Relaxed structures: Fd-3m CoCr2O4(110) on C2/m Al2O3(100)

1 cell of CoCr2O4(110) on 3 of Al2O3(100), with [1-10] along [001]; the film is strained by +4.9% and −4.5% in the plane and −0.9% along its normal. The learned potential PET-MAD placed the film on the substrate, for up to three pairs of terminations. DFT then relaxed up to 6 Å on each side of the interface, with the rest of the substrate held and the rest of the film rigid, and the same atoms of each slab alone.

The interface (48 Al, 14 Co, 28 Cr and 128 O atoms), relaxed in r2SCAN+rVV10:
218
Lattice="0 5.6097 0 -8.7086 0 0 0 0 57.6" pbc="T T F"
O -7.257 1.139 7.191
O -4.354 1.139 7.191
O -1.451 1.139 7.191
O -7.258 4.311 7.216
O -4.355 4.311 7.216
O -1.452 4.311 7.216
Al -5.805 5.534 7.45
Al -2.902 5.534 7.45
Al 0 5.534 7.45
Al -7.256 2.719 8.03
Al -4.354 2.719 8.03
Al -1.451 2.719 8.03
O -5.805 2.703 9.045
O -2.902 2.703 9.045
O 0.001 2.703 9.045
O -5.805 5.559 9.269
O -2.902 5.559 9.269
O 0.001 5.559 9.269
Al -7.256 5.522 10.235
Al -4.354 5.522 10.235
Al -1.451 5.522 10.235
Al -5.805 2.798 10.926
Al -2.902 2.798 10.926
Al 0.001 2.798 10.926
O -7.256 3.965 11.019
O -4.354 3.965 11.019
O -1.451 3.965 11.019
O -7.256 1.454 11.124
O -4.353 1.454 11.124
O -1.451 1.454 11.124
O -5.806 2.636 12.872
O -2.903 2.636 12.872
O 0 2.636 12.872
O -5.806 0.106 13
O -2.903 0.106 13
O 0 0.106 13
Al -7.257 1.284 13.042
Al -4.354 1.284 13.042
Al -1.451 1.284 13.042
Al -5.806 4.162 13.81
Al -2.903 4.162 13.81
Al 0 4.162 13.81
O -7.257 4.113 14.792
O -4.354 4.113 14.792
O -1.451 4.113 14.792
O -7.257 1.406 14.901
O -4.354 1.406 14.901
O -1.451 1.406 14.901
Al -5.806 1.357 15.883
Al -2.903 1.357 15.883
Al 0 1.357 15.883
Al -7.257 4.235 16.651
Al -4.354 4.235 16.651
Al -1.451 4.235 16.651
O -5.806 5.413 16.693
O -2.903 5.413 16.693
O 0 5.413 16.693
O -5.806 2.883 16.821
O -2.903 2.883 16.821
O 0 2.883 16.821
O -7.257 4.061 18.574
O -4.354 4.061 18.574
O -1.451 4.061 18.574
O -7.257 1.531 18.702
O -4.354 1.531 18.702
O -1.451 1.531 18.702
Al -5.806 2.709 18.744
Al -2.903 2.709 18.744
Al 0 2.709 18.744
Al -7.257 5.587 19.512
Al -4.354 5.587 19.512
Al -1.451 5.587 19.512
O -5.806 5.538 20.494
O -2.903 5.538 20.494
O 0 5.538 20.494
O -5.806 2.831 20.603
O -2.903 2.831 20.603
O 0 2.831 20.603
Al -7.257 2.782 21.584
Al -4.354 2.782 21.584
Al -1.451 2.782 21.584
Al -5.806 0.05 22.353
Al -2.903 0.05 22.353
Al 0 0.05 22.353
O -7.257 1.228 22.394
O -4.354 1.228 22.394
O -1.451 1.228 22.394
O -7.257 4.308 22.523
O -4.354 4.308 22.523
O -1.451 4.308 22.523
O -8.704 5.468 24.303
O -5.832 5.469 24.285
O -2.882 5.455 24.275
O -8.702 2.921 24.415
O -5.835 2.946 24.377
O -2.88 2.939 24.383
Al -4.358 4.102 24.43
Al -7.271 4.119 24.472
Al -1.434 4.109 24.464
Al -5.841 1.4 25.19
Al -2.874 1.379 25.172
Al -8.694 1.378 25.261
O -4.354 1.369 26.082
O -1.448 1.325 26.212
O -7.252 1.355 26.256
O -4.366 4.19 26.255
O -7.294 4.183 26.387
O -1.414 4.151 26.363
Al -2.93 4.124 27.259
Al -5.78 4.221 27.294
Al -0.009 4.081 27.425
Al -4.346 1.372 27.883
O -3.011 0.082 28.016
Al -1.611 1.276 28.063
O -2.934 2.591 28.15
O -5.695 2.663 28.099
O -5.732 0.149 28.157
Al -7.069 1.442 28.154
O -0.015 0.019 28.346
O -0.041 2.505 28.354
O -1.941 0.865 30.075
Cr -0.009 0.889 30.138
O -6.938 1.514 30.11
Co -5.516 0.817 31.272
Co -7.646 3.379 31.342
O -0.151 4.99 31.325
O -4.173 2.196 31.403
O -4.218 4.984 31.443
Cr -2.329 5.007 31.381
Cr -2.316 2.114 31.505
O -0.317 2.098 31.601
Cr -4.451 3.552 32.712
O -2.439 3.598 32.739
O -2.061 0.682 32.782
O -6.438 3.477 32.85
Cr -0.045 0.646 32.875
O -6.76 0.658 32.899
O -4.583 2.175 34.231
Co -3.356 0.671 34.29
O -8.608 1.981 34.295
Cr -6.581 2.063 34.25
Co -1.185 3.459 34.262
O -4.601 4.8 34.285
O -8.601 4.919 34.284
Cr -6.587 4.866 34.261
O -6.741 0.655 35.627
O -6.447 3.455 35.627
Cr -0.063 0.653 35.718
Cr -4.418 3.459 35.719
O -2.093 0.65 35.809
O -2.386 3.46 35.809
Co -5.53 0.642 37.172
O -0.197 1.974 37.172
O -4.284 2.138 37.171
Cr -2.24 2.055 37.172
Co -7.659 3.469 37.172
O -4.261 4.76 37.171
Cr -2.24 4.86 37.172
O -0.219 4.961 37.172
O -2.093 0.651 38.534
O -2.387 3.46 38.534
Cr -0.064 0.654 38.626
Cr -4.417 3.458 38.626
O -6.741 0.656 38.717
O -6.448 3.455 38.717
Co -3.305 0.664 40.079
O -8.616 1.955 40.079
Cr -6.594 2.055 40.08
O -4.573 2.156 40.079
Co -1.175 3.447 40.079
O -4.551 4.778 40.079
O -8.638 4.943 40.079
Cr -6.595 4.86 40.079
O -6.741 0.655 41.442
O -6.447 3.455 41.442
Cr -0.063 0.653 41.533
Cr -4.418 3.459 41.534
O -2.093 0.65 41.624
O -2.386 3.46 41.625
Co -5.53 0.642 42.987
O -0.197 1.974 42.987
O -4.284 2.138 42.987
Cr -2.24 2.055 42.987
Co -7.659 3.469 42.987
O -4.261 4.76 42.987
Cr -2.24 4.86 42.987
O -0.219 4.961 42.987
O -2.093 0.651 44.349
O -2.387 3.46 44.349
Cr -0.064 0.654 44.441
Cr -4.417 3.458 44.441
O -6.741 0.656 44.532
O -6.448 3.455 44.532
Co -3.376 0.654 45.846
O -8.623 1.991 45.868
Cr -6.549 2.038 45.89
O -4.566 2.174 45.911
Co -1.213 3.456 45.902
O -4.568 4.744 45.909
O -8.623 4.922 45.866
Cr -6.549 4.878 45.889
O -6.771 0.653 47.256
O -2.066 0.651 47.315
Cr -0.065 0.651 47.261
O -6.434 3.459 47.263
Cr -4.475 3.458 47.523
O -2.357 3.458 47.555
Co -7.829 3.454 48.48
Cr -2.367 1.943 48.71
O -0.3 2.017 48.716
O -0.295 4.894 48.717
Cr -2.367 4.971 48.711
O -4.219 2.07 48.795
O -4.219 4.845 48.795
Co -5.555 0.651 49.106
Cr -8.705 0.652 50.024
O -1.925 0.65 50.121
O -6.986 0.655 50.397

The strained slab of Fd-3m CoCr2O4(110) alone (14 Co, 28 Cr and 56 O atoms), relaxed in r2SCAN+rVV10:
98
Lattice="0 5.6097 0 -8.7086 0 0 0 0 33.6" pbc="T T F"
O -1.95 0.634 6.642
Cr -8.665 0.799 6.721
O -6.965 1.562 6.813
Co -5.511 0.759 7.837
O -0.087 4.878 7.848
Co -7.581 3.237 7.901
Cr -2.305 4.888 7.946
Cr -2.341 1.953 8.033
O -4.178 2.128 7.96
O -4.205 4.92 8.034
O -0.352 1.991 8.099
O -2.038 0.557 9.348
O -2.424 3.446 9.293
Cr -4.429 3.473 9.283
Cr -0.03 0.561 9.433
O -6.422 3.4 9.428
O -6.747 0.583 9.47
O -8.601 1.903 10.839
Cr -6.566 1.991 10.817
O -4.571 2.098 10.802
Co -1.182 3.386 10.819
O -8.589 4.849 10.845
Cr -6.572 4.796 10.829
Co -3.339 0.598 10.853
O -4.585 4.728 10.852
O -6.73 0.586 12.192
O -6.436 3.386 12.192
Cr -0.051 0.584 12.284
Cr -4.406 3.389 12.284
O -2.082 0.581 12.375
O -2.375 3.391 12.375
Co -5.518 0.573 13.737
O -0.185 1.904 13.737
Cr -2.229 1.986 13.737
O -4.272 2.069 13.737
Co -7.647 3.4 13.737
O -4.25 4.691 13.737
Cr -2.228 4.79 13.738
O -0.207 4.892 13.737
O -2.082 0.581 15.1
O -2.376 3.391 15.1
Cr -0.052 0.585 15.192
Cr -4.405 3.389 15.191
O -6.729 0.586 15.283
O -6.436 3.386 15.282
Co -3.293 0.595 16.645
O -8.604 1.886 16.645
Cr -6.582 1.986 16.645
O -4.562 2.087 16.645
Co -1.164 3.378 16.645
O -4.539 4.709 16.645
Cr -6.583 4.791 16.645
O -8.627 4.874 16.645
O -6.73 0.586 18.007
O -6.436 3.386 18.007
Cr -0.051 0.584 18.099
Cr -4.406 3.389 18.099
O -2.082 0.581 18.19
O -2.375 3.391 18.19
Co -5.518 0.573 19.552
O -0.185 1.904 19.552
Cr -2.229 1.986 19.552
O -4.272 2.069 19.552
Co -7.647 3.4 19.552
O -4.25 4.691 19.552
Cr -2.228 4.79 19.553
O -0.207 4.892 19.552
O -2.082 0.581 20.915
O -2.376 3.391 20.915
Cr -0.052 0.585 21.007
Cr -4.405 3.389 21.006
O -6.729 0.586 21.098
O -6.436 3.386 21.098
Co -3.365 0.584 22.412
O -8.612 1.922 22.434
O -8.611 4.853 22.431
Cr -6.538 1.968 22.456
O -4.555 2.104 22.477
Co -1.202 3.387 22.468
O -4.557 4.675 22.474
Cr -6.537 4.809 22.454
O -6.76 0.584 23.822
Cr -0.053 0.582 23.827
O -6.422 3.389 23.828
O -2.055 0.582 23.88
Cr -4.463 3.389 24.088
O -2.345 3.389 24.121
Co -7.817 3.384 25.046
Cr -2.356 1.873 25.276
O -0.288 1.947 25.282
O -0.284 4.825 25.283
Cr -2.355 4.902 25.277
O -4.207 2.001 25.361
O -4.208 4.776 25.36
Co -5.543 0.582 25.672
Cr -8.693 0.583 26.59
O -1.913 0.581 26.686
O -6.974 0.586 26.962
